Relaxed structures from a DFT study of an adlayer of CO on Ru(0001)

They can include metastable forms and reference structures, such as a clean host or a free molecule. Learned potentials proposed many of the starting structures, and made any amorphous part.

A slab (C20O20Ru64), relaxed in rev-vdW-DF2 with the first 32 atoms held:
104
Lattice="10.8425 0 0 -5.4212 9.3898 0 0 0 22.5" pbc="T T F"
Ru 0 1.565 6
Ru 2.711 1.565 6
Ru 5.421 1.565 6
Ru 8.132 1.565 6
Ru -1.355 3.912 6
Ru 1.355 3.912 6
Ru 4.066 3.912 6
Ru 6.777 3.912 6
Ru -2.711 6.26 6
Ru 0 6.26 6
Ru 2.711 6.26 6
Ru 5.421 6.26 6
Ru -4.066 8.607 6
Ru -1.355 8.607 6
Ru 1.355 8.607 6
Ru 4.066 8.607 6
Ru 1.355 0.783 8.138
Ru 4.066 0.783 8.138
Ru 6.777 0.783 8.138
Ru 9.487 0.783 8.138
Ru 0 3.13 8.138
Ru 2.711 3.13 8.138
Ru 5.421 3.13 8.138
Ru 8.132 3.13 8.138
Ru -1.355 5.477 8.138
Ru 1.355 5.477 8.138
Ru 4.066 5.477 8.138
Ru 6.777 5.477 8.138
Ru -2.711 7.825 8.138
Ru 0 7.825 8.138
Ru 2.711 7.825 8.138
Ru 5.421 7.825 8.138
Ru -0.021 1.558 10.201
Ru 2.719 1.554 10.218
Ru 8.118 1.56 10.235
Ru 1.355 3.911 10.24
Ru 4.086 3.927 10.203
Ru 6.774 3.938 10.225
Ru 2.721 6.246 10.238
Ru -2.684 6.262 10.246
Ru 5.43 6.259 10.25
Ru -4.065 8.609 10.244
Ru -1.362 8.604 10.205
Ru 1.369 8.629 10.234
Ru 5.436 1.553 10.265
Ru -1.344 3.935 10.259
Ru -0.023 6.229 10.255
Ru 4.045 8.601 10.252
Ru 0.027 7.796 12.333
Ru 1.342 0.799 12.442
Ru 4.072 0.794 12.447
Ru 2.703 3.112 12.387
Ru 5.429 3.128 12.379
Ru 8.111 3.177 12.387
Ru 1.348 5.451 12.424
Ru 9.392 0.74 12.451
Ru -0.004 3.061 12.52
Ru 4.096 5.45 12.544
Ru 6.816 5.504 12.545
Ru 2.682 7.785 12.526
Ru 5.406 7.834 12.453
Ru -2.718 7.861 12.485
Ru 6.748 0.809 12.679
Ru -1.284 5.446 12.926
C -0.133 1.327 13.747
C 1.513 2.438 13.783
C -1.188 8.404 13.815
C 8.183 1.997 13.962
C 3.544 4.02 13.957
C 7.857 4.465 14.014
C 3.346 6.548 14.049
C 1.111 7.521 13.951
C 3.189 9.023 14.025
C -3.44 9.231 13.991
C 5.531 5.479 14.065
C -3.264 6.833 14.062
C 3.937 1.398 14.239
C -0.696 3.789 14.169
C 5.79 2.982 14.254
C 1.327 5.119 14.307
C 5.362 7.968 14.378
C 6.323 0.579 14.513
C -1.053 5.968 14.755
O -1.171 8.408 14.999
O -0.222 1.181 15.062
O 8.277 2.008 15.132
O 1.604 2.472 15.098
O 3.571 3.976 15.125
O 1.097 7.492 15.121
O 7.795 4.414 15.188
O 5.518 5.464 15.229
O 3.314 6.53 15.214
O -3.288 6.849 15.228
O 3.169 9.031 15.193
O -3.411 9.289 15.159
O -0.742 3.59 15.323
O 3.848 1.535 15.372
O 5.902 2.987 15.392
O 1.346 4.973 15.441
O 5.355 8.016 15.518
O 6.214 0.507 15.647
C 0.692 1.788 15.889
O -0.975 6.056 15.888
O 0.713 1.738 17.063

A slab (C20O20Ru64), relaxed in rev-vdW-DF2 with the first 32 atoms held:
104
Lattice="10.8425 0 0 -5.4212 9.3898 0 0 0 22.5" pbc="T T F"
Ru 0 1.565 6
Ru 2.711 1.565 6
Ru 5.421 1.565 6
Ru 8.132 1.565 6
Ru -1.355 3.912 6
Ru 1.355 3.912 6
Ru 4.066 3.912 6
Ru 6.777 3.912 6
Ru -2.711 6.26 6
Ru 0 6.26 6
Ru 2.711 6.26 6
Ru 5.421 6.26 6
Ru -4.066 8.607 6
Ru -1.355 8.607 6
Ru 1.355 8.607 6
Ru 4.066 8.607 6
Ru 1.355 0.783 8.138
Ru 4.066 0.783 8.138
Ru 6.777 0.783 8.138
Ru 9.487 0.783 8.138
Ru 0 3.13 8.138
Ru 2.711 3.13 8.138
Ru 5.421 3.13 8.138
Ru 8.132 3.13 8.138
Ru -1.355 5.477 8.138
Ru 1.355 5.477 8.138
Ru 4.066 5.477 8.138
Ru 6.777 5.477 8.138
Ru -2.711 7.825 8.138
Ru 0 7.825 8.138
Ru 2.711 7.825 8.138
Ru 5.421 7.825 8.138
Ru 5.394 1.536 10.206
Ru 8.162 1.58 10.202
Ru -1.311 3.903 10.206
Ru 4.063 3.9 10.204
Ru 6.777 3.931 10.193
Ru 0.015 6.249 10.215
Ru -2.742 6.295 10.235
Ru 2.704 6.273 10.212
Ru 5.428 6.298 10.22
Ru 1.352 8.582 10.214
Ru 2.739 1.545 10.255
Ru -0.003 1.59 10.271
Ru 1.344 3.908 10.267
Ru -4.066 8.576 10.279
Ru -1.368 8.615 10.276
Ru 4.086 8.597 10.263
Ru 6.802 0.789 12.32
Ru 5.44 3.097 12.337
Ru -1.375 5.517 12.335
Ru 1.364 0.754 12.364
Ru 2.742 3.089 12.435
Ru 8.168 3.191 12.35
Ru 4.027 5.48 12.379
Ru 6.721 5.511 12.413
Ru 2.63 7.862 12.413
Ru 9.474 0.801 12.474
Ru -0.04 7.823 12.504
Ru 1.364 5.495 12.574
Ru -2.774 7.817 12.842
Ru 4.051 0.775 12.928
Ru 0.062 3.089 13.048
Ru 5.335 7.889 13.201
C 6.721 3.909 13.763
C 5.874 1.625 13.888
C 8.427 1.969 13.872
C 4.26 3.438 13.867
C -1.73 4.282 13.887
C 1.401 7.059 13.943
C 2.147 9.15 13.919
C 2.901 5.413 14.01
C 5.137 5.903 13.962
C -1.039 6.631 13.955
C -3.415 6.265 14.092
C 1.97 2.955 14.196
C -0.36 8.826 14.192
C 9.848 0.016 14.263
C 1.268 0.648 14.251
C 0.606 4.748 14.251
C -2.684 8.258 14.675
C 3.695 1.141 14.763
C -0.255 2.624 14.892
O 6.717 3.875 14.933
O 8.289 2.02 15.031
O 4.343 3.497 15.03
O 5.999 1.709 15.052
O -1.847 4.326 15.055
O 5.175 5.62 15.11
O -0.987 6.561 15.123
O 1.39 7.08 15.116
C 5.566 7.772 15.09
O 2.097 9.203 15.08
O 2.926 5.402 15.172
O -3.358 6.067 15.241
O -0.201 8.784 15.344
O 9.719 0.221 15.411
O 1.247 0.698 15.403
O 2.091 2.998 15.353
O 0.55 4.884 15.402
O -2.627 8.287 15.818
O 3.676 1.251 15.897
O -0.309 2.552 16.026
O 5.654 7.749 16.228
